Relaxed surfaces of BaNiO3 (R-3m)

Miller indices refer to the conventional cell with roughly a = 5.6 Å, c = 20.8 Å. A slab's termination, or an adsorbate's site, needn't be the most stable one. Unless it was free, the lattice is the bulk crystal's, which may come from another functional.

A (10-11) slab (9 Ba, 9 Ni and 27 O atoms), relaxed in r2SCAN with the first 15 atoms held:
45
Lattice="5.6365 0 0 -2.8182 7.12 0 0 0 28.9927" pbc="T T F"
Ba 2.818 2.588 12.652
O 0 2.612 12.871
O -1.22 5.141 13.001
O 1.22 5.141 13.001
Ni 0 6.484 13.409
O 1.409 0.558 13.964
O 4.227 0.558 13.964
Ni 0 4.118 13.964
Ni 0 1.752 14.52
O -1.22 3.095 14.928
O 1.22 3.095 14.928
O 0 5.624 15.057
Ba 2.818 5.647 15.277
O 0 1.116 16.341
Ba 2.818 1.116 16.341
Ba 0 1.668 7.999
O 2.818 1.558 8.136
O -1.614 4.085 8.369
O 1.614 4.085 8.369
Ni 2.818 5.384 8.89
O -1.502 6.684 9.105
O 1.502 6.684 9.105
Ni 2.818 3.011 9.245
Ni 2.818 0.623 9.734
O 1.583 1.961 10.183
O 4.054 1.961 10.183
O 2.818 4.511 10.446
Ba 0 4.59 10.498
Ba 0 0.064 11.62
O 0 7.091 11.569
Ba 0 3.762 17.351
O 2.818 3.821 17.654
O -1.593 6.264 17.821
O 1.593 6.264 17.821
Ni 0 0.491 18.19
O 1.379 1.746 18.634
O 4.258 1.746 18.634
Ni 2.818 5.247 18.806
Ni 2.818 2.85 19.322
O -1.592 4.203 19.749
O 1.592 4.203 19.749
O 2.818 6.833 19.88
Ba 0 6.739 19.952
Ba 0 2.357 20.831
O 2.818 2.002 20.95

A (10-11) slab (18 Ba, 18 Ni and 54 O atoms), relaxed in r2SCAN:
90
Lattice="5.6365 0 0 0 14.24 0 0 0 30.0565" pbc="T T F"
O 2.818 0.33 8.171
Ba 0 14.174 8.246
Ba 0 9.78 8.976
Ba 2.818 2.733 9.105
O 2.818 9.753 9.063
O 0 2.526 9.24
O 1.591 12.321 9.287
O 4.045 12.321 9.287
O 1.201 5.126 9.376
O 4.435 5.126 9.376
Ni 2.818 13.663 9.767
Ni 0 6.444 9.871
O 1.319 7.744 10.062
O 4.318 7.744 10.062
Ni 2.818 11.241 10.186
Ni 0 4.075 10.29
O 1.355 0.462 10.506
O 4.282 0.462 10.506
Ni 2.818 8.828 10.682
Ni 0 1.734 10.922
O 1.593 10.176 11.115
O 4.043 10.176 11.115
O 1.244 3.081 11.28
O 4.393 3.081 11.28
O 0 5.58 11.431
O 2.818 12.642 11.405
Ba 2.818 5.652 11.519
Ba 0 12.677 11.678
O 2.818 8.123 12.496
Ba 0 8.263 12.6
Ba 2.818 1.102 12.761
O 0 1.297 12.824
Ba 2.818 10.836 13.618
Ba 0 3.747 13.768
O 0 10.891 13.876
O 2.818 3.683 13.994
O 1.597 6.225 14.028
O 4.039 6.225 14.028
O 1.218 13.41 14.1
O 4.419 13.41 14.1
Ni 2.818 7.588 14.403
Ni 0 0.499 14.531
O 1.416 8.827 14.83
O 4.22 8.827 14.83
Ni 2.818 5.233 15.028
Ni 0 12.353 15.028
O 1.416 1.64 15.226
O 4.22 1.64 15.226
Ni 0 9.968 15.525
Ni 2.818 2.879 15.653
O 1.597 4.242 16.028
O 4.039 4.242 16.028
O 1.218 11.297 15.956
O 4.419 11.297 15.956
O 2.818 6.783 16.062
O 0 13.815 16.181
Ba 0 6.719 16.288
Ba 2.818 13.871 16.439
O 0 9.169 17.232
Ba 2.818 9.365 17.296
Ba 0 2.204 17.456
O 2.818 2.343 17.56
Ba 0 12.029 18.378
Ba 2.818 4.815 18.537
O 0 4.886 18.625
O 2.818 12.065 18.652
O 1.244 7.385 18.777
O 4.393 7.385 18.777
O 1.593 0.291 18.941
O 4.043 0.291 18.941
Ni 0 8.733 19.135
Ni 2.818 1.638 19.375
O 1.355 10.005 19.55
O 4.282 10.005 19.55
Ni 0 6.391 19.766
Ni 2.818 13.465 19.871
O 1.319 2.723 19.995
O 4.318 2.723 19.995
Ni 0 4.023 20.186
Ni 2.818 11.044 20.29
O 1.201 5.34 20.681
O 4.435 5.34 20.681
O 0 7.94 20.817
O 1.591 12.385 20.769
O 4.045 12.385 20.769
O 2.818 0.714 20.993
Ba 2.818 7.734 20.952
Ba 0 0.687 21.08
Ba 0 10.533 21.811
O 2.818 10.136 21.886

A (01-18) slab (15 Ba, 15 Ni and 45 O atoms), relaxed in r2SCAN:
75
Lattice="5.6365 0 0 0 14.7474 0 0 0 27.2716" pbc="T T F"
O 4.937 6.074 7.938
O 0.731 6.062 7.973
O 4.403 2.066 8.166
Ba 0.044 10.711 8.628
O 2.856 11.267 8.569
Ni 5.628 7.374 9.007
O 2.932 14.728 8.99
Ba 0.12 0.156 9.216
Ni 2.921 12.865 9.232
Ni 3.085 1.831 9.282
O 2.882 3.701 9.624
Ba 5.617 3.987 9.552
O 4.406 8.548 9.727
O 1.193 8.55 9.771
O 4.56 12.687 9.925
O 1.392 12.684 10.188
O 1.602 1.844 10.563
O 5.6 6.619 10.75
O 4.086 1.858 10.775
Ba 2.772 6.498 10.825
Ni 5.6 8.478 11.16
O 5.567 10.45 11.237
Ba 2.779 10.345 11.319
Ni 2.782 3.065 11.356
Ni 5.612 12.369 11.477
O 5.574 14.226 11.923
O 1.537 4.247 12.038
Ba 2.751 14.508 12.031
O 3.984 4.278 12.112
O 4.115 8.217 12.427
O 1.321 8.316 12.5
O 1.15 12.316 12.902
O 4.315 12.322 12.854
O 2.755 2.396 13.113
Ba 5.584 2.22 13.195
Ni 2.758 4.226 13.499
O 2.62 6.13 13.636
Ba 5.558 6.13 13.636
Ni 5.548 13.504 13.636
Ni 2.758 8.035 13.772
Ba 5.584 10.041 14.077
O 2.755 9.865 14.159
O 1.15 14.692 14.369
O 4.315 14.686 14.417
O 1.321 3.945 14.772
O 4.115 4.044 14.845
O 1.537 8.013 15.233
O 3.984 7.982 15.16
Ba 2.751 12.5 15.241
O 5.574 12.782 15.348
Ni 5.612 14.639 15.794
Ni 2.782 9.196 15.916
O 5.567 1.811 16.034
Ba 2.779 1.915 15.953
Ni 5.6 3.783 16.112
Ba 2.772 5.762 16.447
O 5.6 5.641 16.522
O 4.086 10.403 16.497
O 1.602 10.417 16.709
O 1.392 14.324 17.084
O 4.56 14.321 17.347
O 1.193 3.71 17.5
O 4.406 3.713 17.544
O 2.882 8.56 17.647
Ba 5.617 8.274 17.72
Ni 3.085 10.43 17.99
Ni 2.921 14.143 18.04
Ba 0.12 12.105 18.055
Ni 5.628 4.887 18.265
O 2.932 12.28 18.281
Ba 0.044 1.55 18.644
O 2.856 0.993 18.703
O 4.403 10.194 19.105
O 0.731 6.199 19.299
O 4.937 6.186 19.334

A (10-14) slab (18 Ba, 18 Ni and 54 O atoms), relaxed in r2SCAN:
90
Lattice="5.6365 0 0 0 19.0165 0 0 0 26.4756" pbc="T T F"
O 0.716 17.569 7.586
O 4.92 17.569 7.586
Ni 0 6.137 7.858
Ni 0 15.944 8.056
O 1.336 5.045 8.24
O 4.301 5.045 8.24
O 1.241 14.641 8.391
O 4.396 14.641 8.391
Ba 2.818 2.806 9.337
Ba 2.818 12.388 9.314
O 0 2.849 9.509
O 0 6.728 9.542
O 0 12.37 9.476
Ni 0 4.691 9.594
O 2.818 9.542 9.7
Ni 0 14.209 9.684
O 2.818 0.165 9.8
Ba 0 -0.001 9.851
Ba 0 9.521 9.862
O 0 16.118 9.902
Ba 2.818 16.308 10.008
Ba 2.818 6.629 10.152
O 1.237 4.401 10.953
O 4.399 4.401 10.953
O 1.235 13.808 11.041
O 4.401 13.808 11.041
Ni 0 12.459 11.35
Ni 0 3.01 11.362
O 1.39 11.117 11.406
O 4.246 11.117 11.406
Ni 2.818 9.847 11.534
Ni 2.818 0.411 11.607
O 1.398 1.745 11.597
O 4.238 1.745 11.597
O 1.593 8.464 11.874
O 4.043 8.464 11.874
O 1.599 18.052 11.9
O 4.037 18.052 11.9
Ba 0 15.602 12.808
Ba 0 6.142 12.851
O 2.818 15.771 12.916
O 2.818 6.252 13.003
O 0 3.529 13.223
Ni 2.818 8.095 13.238
Ba 2.818 12.811 13.193
Ni 2.818 17.604 13.238
Ba 2.818 3.38 13.283
O 0 12.662 13.253
O 2.818 9.939 13.472
O 2.818 0.42 13.56
Ba 0 10.049 13.625
Ba 0 0.589 13.667
O 1.593 7.726 14.601
O 4.043 7.726 14.601
O 1.599 17.156 14.576
O 4.037 17.156 14.576
Ni 2.818 6.344 14.942
O 1.398 14.446 14.879
O 4.238 14.446 14.879
Ni 2.818 15.78 14.868
Ni 0 3.732 15.126
O 1.39 5.074 15.07
O 4.246 5.074 15.07
Ni 0 13.181 15.113
O 1.235 2.382 15.435
O 4.401 2.382 15.435
O 1.237 11.79 15.523
O 4.399 11.79 15.523
Ba 2.818 9.562 16.324
Ba 2.818 18.899 16.468
O 0 0.073 16.573
Ba 0 6.67 16.613
Ba 0 16.191 16.625
O 2.818 16.026 16.676
Ni 0 1.982 16.791
O 2.818 6.649 16.775
O 0 9.463 16.933
Ni 0 11.5 16.881
O 0 3.82 17
O 0 13.342 16.966
Ba 2.818 13.385 17.138
Ba 2.818 3.802 17.162
O 1.241 1.55 18.084
O 4.396 1.55 18.084
O 1.336 11.146 18.236
O 4.301 11.146 18.236
Ni 0 0.247 18.419
Ni 0 10.054 18.618
O 0.716 17.639 18.889
O 4.92 17.639 18.889

A (01-15) slab (12 Ba, 12 Ni and 36 O atoms), relaxed in r2SCAN with the first 23 atoms held:
60
Lattice="5.6365 0 0 2.8182 10.688 0 0 0 28.932" pbc="T T F"
Ba 2.818 0.238 12.271
O 5.636 0.054 12.392
Ni 2.818 8.882 12.381
O 2.818 6.972 12.649
Ba 5.636 6.972 12.649
O 2.818 3.203 12.905
Ni 2.818 5.062 12.916
Ba 5.636 3.019 13.026
O 4.038 9.134 13.762
O 7.235 9.134 13.762
O 1.409 5.115 14.231
O 4.227 5.115 14.231
Ni 2.818 10.459 14.231
O 1.22 1.095 14.701
O 4.417 1.095 14.701
Ba 2.818 7.21 15.437
Ni 5.636 5.167 15.547
O 5.636 7.026 15.558
Ba 2.818 3.257 15.814
O 5.636 3.257 15.814
Ni 5.636 1.347 16.081
O 2.818 10.176 16.07
Ba 5.636 9.991 16.192
O 4.49 1.877 8.169
O 2.903 3.767 9.202
Ni 3.107 1.838 9.256
Ba 5.642 4.001 9.286
O 5.741 10.617 9.315
Ba 0.119 0.136 9.598
O 5.685 7.062 9.58
Ni 5.726 8.806 9.893
Ba 2.871 6.691 9.969
O 1.624 2.125 10.512
O 4.123 2.182 10.733
O 7.28 8.853 10.843
Ni 2.824 3.477 11.05
O 4.232 8.836 10.988
O 1.587 4.8 11.466
O 4.055 4.813 11.498
O 6.865 5.408 16.931
O 4.417 5.426 16.967
O 1.424 1.509 17.376
O 4.265 1.48 17.409
Ni 5.643 6.751 17.401
O 6.938 8.048 17.721
O 4.443 8.088 17.906
Ba 5.67 3.504 18.636
Ni 2.86 1.386 18.715
O 2.852 3.387 18.856
O 5.542 10.226 18.854
Ni 5.929 8.41 19.145
Ba 2.865 10.409 19.099
O 5.745 6.558 19.249
Ba 2.857 6.311 19.411
O 1.643 1.682 20.075
O 4.069 1.668 20.067
O 7.235 8.479 20.281
Ni 2.861 2.913 20.589
O 2.149 4.426 21.321
O 3.578 4.437 21.313
